Relaxed surfaces of SrAs2GaIn (P63mc)

Miller indices refer to the conventional cell with roughly a = 4.1 Å, c = 17.8 Å. A slab's termination, or an adsorbate's site, needn't be the most stable one. Unless it was free, the lattice is the bulk crystal's, which may come from another functional.

A (10-10) slab (12 As, 6 Ga, 6 In and 6 Sr atoms), relaxed in r2SCAN:
30
Lattice="4.153 0 0 0 17.7257 0 0 0 27.3887" pbc="T T F"
Ga 2.077 11.911 8.442
In 2.077 14.507 8.369
As 0 16.012 8.711
As 0 10.653 8.827
Sr 2.077 8.536 10.05
Sr 2.077 0.202 10.225
As 0 6.714 11.182
Ga 0 11.833 11.222
In 0 14.523 11.243
As 0 1.997 11.502
As 2.077 10.865 12.323
In 2.077 5.567 12.409
As 2.077 15.672 12.45
Ga 2.077 2.921 12.618
Sr 0 8.747 13.584
Sr 0 17.61 13.805
Ga 2.077 11.783 14.771
As 2.077 6.81 14.939
In 2.077 14.43 14.979
As 2.077 2.003 15.065
As 0 10.86 15.887
In 0 5.66 16.145
Ga 0 2.97 16.167
As 0 15.577 16.207
Sr 2.077 9.065 17.164
Sr 2.077 17.398 17.339
As 0 1.79 18.561
As 0 7.149 18.678
Ga 2.077 3.048 18.947
In 2.077 5.644 19.02

A (10-11) slab (24 As, 12 Ga, 12 In and 12 Sr atoms), relaxed in r2SCAN with the first 24 atoms held:
60
Lattice="8.306 0 0 2.0765 18.0869 0 0 0 27.5451" pbc="T T F"
In 4.153 13.221 11.747
In 8.306 13.221 11.747
As 2.077 9.465 12.208
As 6.23 9.465 12.208
As 2.077 0.302 12.796
As 6.23 0.302 12.796
Sr 4.153 7.203 12.972
Sr 8.306 7.203 12.972
As 2.077 14.171 13.163
As 6.23 14.171 13.163
As 2.077 5.008 13.75
As 6.23 5.008 13.75
Ga 4.153 1.008 14.162
Ga 8.306 1.008 14.162
In 4.153 3.582 14.684
In 8.306 3.582 14.684
Ga 2.077 9.933 14.75
Ga 6.23 9.933 14.75
Sr 4.153 15.889 14.735
Sr 8.306 15.889 14.735
In 2.077 12.506 15.272
In 6.23 12.506 15.272
As 4.153 8.75 15.733
As 8.306 8.75 15.733
Ga 2.076 11.254 8.346
Ga 6.23 11.252 8.354
As 4.153 9.989 8.661
As 8.306 9.99 8.659
In 2.077 13.747 8.898
In 6.23 13.749 8.885
Sr 2.08 7.786 9.431
Sr 6.226 7.785 9.43
As 4.154 15.176 9.469
As 8.305 15.178 9.465
As 4.153 5.688 10.013
As 8.306 5.799 10.071
In 2.086 4.493 11.063
In 6.22 4.493 11.062
Ga 4.154 10.599 11.249
Ga 8.305 10.599 11.244
Sr 6.23 16.634 11.229
Sr 2.076 16.665 11.218
Ga 1.269 2.03 11.306
Ga 7.037 2.031 11.307
As 2.076 17.66 16.126
As 6.229 17.663 16.334
Sr 2.078 6.637 16.5
Sr 6.228 6.638 16.501
As 4.208 13.446 16.678
As 8.251 13.446 16.677
As 8.306 4.385 17.334
As 4.153 4.365 17.354
Ga 1.917 0.134 17.628
Ga 6.388 0.134 17.628
In 2.072 2.764 17.643
In 6.234 2.764 17.643
Sr 6.23 15.21 18.23
Sr 2.076 14.43 18.415
As 3.329 17.004 19.646
As 9.129 17.004 19.646

A (10-11) slab (24 As, 12 Ga, 12 In and 12 Sr atoms), relaxed in r2SCAN with the first 24 atoms held:
60
Lattice="8.306 0 0 2.0765 18.0869 0 0 0 27.5451" pbc="T T F"
In 4.153 13.221 11.747
In 8.306 13.221 11.747
As 2.077 9.465 12.208
As 6.23 9.465 12.208
As 2.077 0.302 12.796
As 6.23 0.302 12.796
Sr 4.153 7.203 12.972
Sr 8.306 7.203 12.972
As 2.077 14.171 13.163
As 6.23 14.171 13.163
As 2.077 5.008 13.75
As 6.23 5.008 13.75
Ga 4.153 1.008 14.162
Ga 8.306 1.008 14.162
In 4.153 3.582 14.684
In 8.306 3.582 14.684
Ga 2.077 9.933 14.75
Ga 6.23 9.933 14.75
Sr 4.153 15.889 14.735
Sr 8.306 15.889 14.735
In 2.077 12.506 15.272
In 6.23 12.506 15.272
As 4.153 8.75 15.733
As 8.306 8.75 15.733
Ga 2.076 11.084 7.218
Ga 6.229 11.216 8.422
As 4.121 10.115 8.717
As 8.337 10.117 8.714
In 2.076 13.398 8.666
In 6.229 13.782 8.769
Sr 2.077 7.931 9.381
Sr 6.23 7.905 9.366
As 4.092 15.026 9.542
As 8.365 15.027 9.541
As 4.148 5.76 10.013
As 8.313 5.85 10.066
In 2.091 4.55 11.03
In 6.217 4.558 11.027
Ga 4.165 10.601 11.229
Ga 8.294 10.603 11.226
Sr 2.076 16.607 11.171
Sr 6.229 16.555 11.155
Ga 1.271 2.092 11.378
Ga 7.03 2.096 11.377
As 2.076 17.672 16.125
As 6.229 17.656 16.352
Sr 2.079 6.638 16.504
Sr 6.227 6.64 16.506
As 4.209 13.433 16.707
As 8.251 13.434 16.706
As 4.153 4.354 17.371
As 8.305 4.377 17.353
Ga 1.918 0.141 17.615
Ga 6.387 0.141 17.614
In 2.07 2.768 17.676
In 6.236 2.767 17.677
Sr 6.23 15.183 18.209
Sr 2.077 14.184 18.541
As 3.297 16.898 19.575
As 9.16 16.897 19.574

A (21-30) slab (32 As, 16 Ga, 16 In and 16 Sr atoms), relaxed in r2SCAN:
80
Lattice="10.9878 0 0 0 17.7257 0 0 0 26.7283" pbc="T T F"
As 4.835 15.898 7.952
As 4.726 10.706 8.167
In 2.739 14.491 8.186
Ga 2.689 11.89 8.403
Sr 6.969 8.672 8.549
Sr 7.013 0.155 8.633
As 9.349 6.911 8.831
As 9.346 1.908 9.168
As 0.81 15.866 9.35
As 0.811 10.732 9.507
In 9.66 14.445 9.486
Ga 9.655 11.867 9.617
In 0.236 5.555 9.838
Sr 3.225 0.021 9.922
Sr 3.157 8.713 9.917
Ga 0.223 2.981 10.111
In 5.468 14.509 10.208
As 5.446 6.783 10.274
Ga 5.428 11.849 10.298
As 5.507 2.002 10.474
In 7.804 5.607 10.684
As 7.799 10.814 10.795
As 7.809 15.726 10.788
Ga 7.812 2.961 10.901
Sr 10.168 8.718 11.245
Sr 10.211 17.674 11.36
In 1.6 14.506 11.729
As 1.585 6.787 11.784
Ga 1.608 11.845 11.769
As 1.604 1.971 11.895
In 4.007 5.588 12.175
As 3.958 10.876 12.179
As 3.971 15.677 12.182
Ga 4.03 2.959 12.252
Sr 6.249 8.666 12.636
Sr 6.279 0.021 12.725
As 8.627 6.732 13.127
Ga 8.654 11.815 13.053
In 8.624 14.459 13.093
As 8.633 2.052 13.224
As 0.001 10.914 13.504
In 0.009 5.596 13.635
As 0.006 15.595 13.601
Ga 10.968 2.952 13.675
Sr 2.354 8.884 14.003
Sr 2.385 17.529 14.093
As 4.675 2.013 14.549
As 4.662 6.814 14.546
Ga 4.603 11.821 14.476
In 4.626 14.451 14.554
As 7.029 10.833 14.833
As 7.048 15.65 14.945
Ga 7.025 2.982 14.959
In 7.033 5.643 14.999
Sr 9.41 8.811 15.368
Sr 9.453 17.58 15.484
Ga 0.821 11.824 15.827
As 0.835 1.952 15.933
As 0.824 6.864 15.941
In 0.829 14.47 16.044
As 3.126 10.864 16.254
Ga 3.206 2.986 16.43
In 3.165 5.647 16.52
As 3.188 15.645 16.454
Ga 8.411 11.844 16.617
Sr 5.409 8.884 16.806
Sr 5.476 17.576 16.811
In 8.397 14.417 16.891
Ga 9.966 3.004 17.112
As 7.822 1.869 17.221
In 9.961 5.582 17.242
As 7.823 7.003 17.378
As 10.275 10.771 17.561
As 10.272 15.774 17.897
Sr 1.62 9.018 18.095
Sr 1.664 17.534 18.179
Ga 5.944 3.027 18.326
In 5.895 5.628 18.543
As 3.908 1.843 18.561
As 3.798 7.035 18.776

A (20-21) slab (24 As, 12 Ga, 12 In and 12 Sr atoms), relaxed in r2SCAN with the first 25 atoms held:
60
Lattice="4.153 0 0 2.0765 35.6334 0 0 0 28.4871" pbc="T T F"
As 4.153 19.152 12.076
As 2.077 10.214 12.374
Sr 2.077 34.854 12.463
As 4.153 23.929 12.56
As 2.077 14.99 12.858
Ga 4.153 28.929 13.067
In 4.153 31.541 13.332
Sr 4.153 8.038 13.358
Ga 2.077 19.99 13.366
In 2.077 22.602 13.631
As 2.077 1.154 13.865
As 2.077 27.849 14.163
As 2.077 5.931 14.349
Sr 4.153 16.856 14.253
As 2.077 32.626 14.647
Ga 2.077 10.93 14.856
In 2.077 13.543 15.122
Sr 4.153 25.673 15.147
Ga 4.153 1.992 15.155
In 4.153 4.604 15.42
As 2.077 18.789 15.654
As 4.153 9.851 15.952
Sr 4.153 34.491 16.042
As 2.077 23.566 16.138
As 4.153 14.627 16.437
Ga 2.077 11.657 8.519
In 2.077 14.235 8.629
As 4.153 10.387 8.802
As 4.153 15.677 9.132
Sr 2.077 8.234 9.768
Ga 2.077 29.164 10.198
In 2.077 31.732 10.339
As 4.153 2.198 10.43
As 4.153 27.925 10.584
As 4.153 6.31 10.657
Sr 2.077 17.446 10.761
As 4.153 33.152 10.885
Ga 4.153 11.285 11.347
In 4.153 13.967 11.53
Sr 2.077 25.783 11.618
Ga 2.077 2.201 11.679
In 2.077 5.082 11.732
Ga 2.077 28.617 16.674
Ga 4.153 19.634 16.869
Sr 2.077 7.744 16.958
In 2.077 31.254 17.146
In 4.153 22.3 17.229
As 4.153 0.836 17.353
Sr 2.077 16.259 17.748
As 4.153 27.552 17.672
As 4.153 5.538 18.009
As 4.153 32.385 18.407
In 2.077 3.901 18.478
Sr 2.077 25.595 18.662
Ga 2.077 1.233 18.919
As 4.153 18.224 19.151
Sr 2.077 34.28 19.49
Ga 2.077 19.426 19.668
As 4.153 23.511 19.91
In 2.077 21.986 20.088

A (20-21) slab (24 As, 12 Ga, 12 In and 12 Sr atoms), relaxed in r2SCAN with the first 25 atoms held:
60
Lattice="4.153 0 0 2.0765 35.6334 0 0 0 28.4871" pbc="T T F"
As 4.153 19.152 12.076
As 2.077 10.214 12.374
Sr 2.077 34.854 12.463
As 4.153 23.929 12.56
As 2.077 14.99 12.858
Ga 4.153 28.929 13.067
In 4.153 31.541 13.332
Sr 4.153 8.038 13.358
Ga 2.077 19.99 13.366
In 2.077 22.602 13.631
As 2.077 1.154 13.865
As 2.077 27.849 14.163
As 2.077 5.931 14.349
Sr 4.153 16.856 14.253
As 2.077 32.626 14.647
Ga 2.077 10.93 14.856
In 2.077 13.543 15.122
Sr 4.153 25.673 15.147
Ga 4.153 1.992 15.155
In 4.153 4.604 15.42
As 2.077 18.789 15.654
As 4.153 9.851 15.952
Sr 4.153 34.491 16.042
As 2.077 23.566 16.138
As 4.153 14.627 16.437
Ga 2.077 11.645 8.515
In 2.077 14.221 8.627
As 4.153 10.376 8.814
As 4.153 15.667 9.131
Sr 2.077 8.211 9.771
Ga 2.077 29.161 10.191
In 2.077 31.726 10.34
As 4.153 2.086 10.408
As 4.153 27.926 10.592
As 4.153 6.288 10.669
Sr 2.077 17.439 10.755
As 4.153 33.143 10.891
Ga 4.153 11.283 11.343
In 4.153 13.966 11.525
Sr 2.077 25.786 11.613
Ga 2.077 2.193 11.657
In 2.077 5.042 11.731
Ga 2.077 28.608 16.672
Ga 4.153 19.634 16.875
Sr 2.077 7.736 16.954
In 2.077 31.251 17.138
In 4.153 22.299 17.235
As 4.153 0.846 17.366
As 4.153 27.55 17.677
Sr 2.077 16.263 17.753
As 4.153 5.528 18.018
As 4.153 32.38 18.405
In 2.077 3.897 18.491
Sr 2.077 25.586 18.667
Ga 2.077 1.228 18.924
As 4.153 18.225 19.149
Sr 2.077 34.269 19.494
Ga 2.077 19.421 19.684
As 4.153 23.503 19.909
In 2.077 21.976 20.097
